Relaxed structures: P21/m ZrTe3(001) on Fd-3m LiGa(100)

3 cells of ZrTe3(001) on 4 of LiGa(100), with [100] along [001]; the film is strained by +3.8% and +3.0% in the plane and −1.3% along its normal. The learned potential PET-MAD placed the film on the substrate, for up to three pairs of terminations. DFT then relaxed up to 6 Å on each side of the interface, with the rest of the substrate held and the rest of the film rigid, and the same atoms of each slab alone.

The interface (32 Ga, 32 Li, 36 Te and 12 Zr atoms), relaxed in r2SCAN+rVV10:
112
Lattice="4.341 4.341 0 -8.682 8.682 0 0 0 44.8" pbc="T T F"
Li -2.165 4.336 7.206
Li 2.176 4.336 7.206
Li -6.506 8.677 7.206
Li -2.165 8.677 7.206
Ga 0 2.173 7.624
Ga -4.341 6.514 7.624
Ga 0 6.514 7.624
Ga -4.341 10.855 7.624
Ga 0.002 0 9.124
Ga -4.34 4.341 9.124
Ga 0.002 4.341 9.124
Ga -4.34 8.682 9.124
Li -2.169 2.171 9.172
Li 2.172 2.171 9.172
Li -6.51 6.512 9.172
Li -2.169 6.512 9.172
Li 0.003 2.172 10.716
Ga -2.17 4.34 10.745
Ga 2.171 4.34 10.745
Li -4.338 6.513 10.716
Li 0.003 6.513 10.716
Ga -6.511 8.681 10.745
Ga -2.17 8.681 10.745
Li -4.338 10.854 10.716
Li 0.001 0.001 12.278
Ga -2.17 2.17 12.296
Ga 2.171 2.17 12.296
Li -4.34 4.342 12.278
Li 0.001 4.342 12.278
Ga -6.511 6.511 12.296
Ga -2.17 6.511 12.296
Li -4.34 8.683 12.278
Li 2.185 4.308 13.846
Li -6.511 8.683 13.841
Li -2.184 8.716 13.847
Ga -4.34 10.854 13.825
Ga 0.021 2.153 13.851
Li -2.17 4.341 13.872
Ga -4.361 6.531 13.851
Ga 0.001 6.513 13.866
Ga 0.036 4.276 15.442
Ga -4.376 4.409 15.442
Li 2.199 6.467 15.368
Li -2.197 6.557 15.368
Ga -4.374 8.739 15.384
Ga -4.308 12.969 15.385
Li -6.447 10.829 15.467
Li -2.233 10.88 15.468
Li 0 6.513 16.775
Li -0.11 2.05 16.931
Li -4.229 6.637 16.931
Ga -2.17 4.343 17.014
Ga -6.511 8.684 16.996
Ga 2.278 4.285 17.07
Ga -2.278 8.741 17.07
Li -4.341 10.855 17.241
Ga -1.921 6.537 18.379
Ga 1.921 6.492 18.378
Ga 1.853 2.092 18.463
Ga -6.193 6.595 18.461
Li 0.02 4.336 18.565
Li -0.019 8.691 18.56
Li -0.295 0.359 19.23
Li -4.048 8.331 19.232
Te -5.55 9.919 20.887
Te -3.124 11.805 20.883
Te -1.792 1.951 21.048
Te -2.54 6.749 21.052
Te -0.427 8.954 21.147
Te 0.436 4.088 21.153
Zr 2.957 3.707 22.612
Zr -2.943 9.338 22.61
Zr 0.007 6.524 22.705
Te 0.712 1.422 23.735
Te -5.059 7.267 23.734
Te -2.175 4.344 23.796
Te -4.337 10.861 24.736
Te 1.498 5.067 24.803
Te -1.489 7.975 24.803
Zr -0.726 2.897 25.883
Zr -3.62 5.791 25.883
Zr -6.514 8.685 25.883
Te 1.708 2.44 27.534
Te -1.186 5.334 27.534
Te -4.08 8.228 27.534
Te -0.225 0.506 27.63
Te -3.119 3.4 27.63
Te -6.013 6.294 27.63
Te 1.374 5.038 30.904
Te -1.52 7.932 30.904
Te -4.414 10.826 30.904
Te -0.523 3.072 31.013
Te -3.417 5.966 31.013
Te -6.311 8.86 31.013
Zr 1.903 2.628 32.66
Zr -0.991 5.522 32.66
Zr -3.885 8.416 32.66
Te -0.282 0.451 33.717
Te -3.176 3.345 33.717
Te -6.071 6.239 33.717
Te 0.454 4.077 34.805
Te -2.44 6.971 34.805
Te -5.334 9.866 34.805
Zr -1.73 1.894 35.869
Zr -4.625 4.788 35.869
Zr -7.518 7.682 35.869
Te 0.703 1.435 37.526
Te -2.191 4.329 37.526
Te -5.085 7.223 37.526
Te 3.115 3.845 37.599
Te 0.221 6.739 37.599
Te -2.673 9.633 37.599

The strained slab of P21/m ZrTe3(001) alone (36 Te and 12 Zr atoms), relaxed in r2SCAN+rVV10:
48
Lattice="4.341 4.341 0 -8.682 8.682 0 0 0 30.24" pbc="T T F"
Te 0.478 4.103 6.819
Te 2.415 6.041 6.81
Te -2.414 7.001 6.813
Te -0.478 8.939 6.815
Te -5.308 9.893 6.815
Te -3.372 11.831 6.813
Zr 2.897 3.629 8.512
Zr 0.002 6.523 8.511
Zr -2.891 9.418 8.512
Te 0.721 1.453 9.571
Te -2.173 4.347 9.571
Te -5.066 7.242 9.571
Te 1.452 5.079 10.659
Te -1.442 7.972 10.66
Te -4.336 10.867 10.661
Zr -0.726 2.9 11.717
Zr -3.62 5.794 11.717
Zr -6.514 8.688 11.717
Te 1.708 2.442 13.368
Te -1.185 5.336 13.368
Te -4.08 8.23 13.368
Te -0.225 0.509 13.465
Te -3.119 3.403 13.465
Te -6.013 6.297 13.465
Te 1.375 5.04 16.738
Te -1.519 7.934 16.738
Te -4.413 10.829 16.738
Te -0.522 3.075 16.848
Te -3.416 5.969 16.848
Te -6.311 8.863 16.848
Zr 1.904 2.63 18.495
Zr -0.99 5.524 18.495
Zr -3.884 8.418 18.495
Te -0.282 0.453 19.552
Te -3.176 3.347 19.552
Te -6.07 6.241 19.552
Te 0.455 4.08 20.639
Te -2.439 6.974 20.639
Te -5.333 9.868 20.639
Zr -1.73 1.896 21.704
Zr -4.624 4.79 21.704
Zr -7.518 7.684 21.704
Te 0.704 1.437 23.361
Te 3.116 3.848 23.433
Te -2.19 4.331 23.361
Te 0.222 6.742 23.433
Te -5.084 7.225 23.361
Te -2.672 9.636 23.433
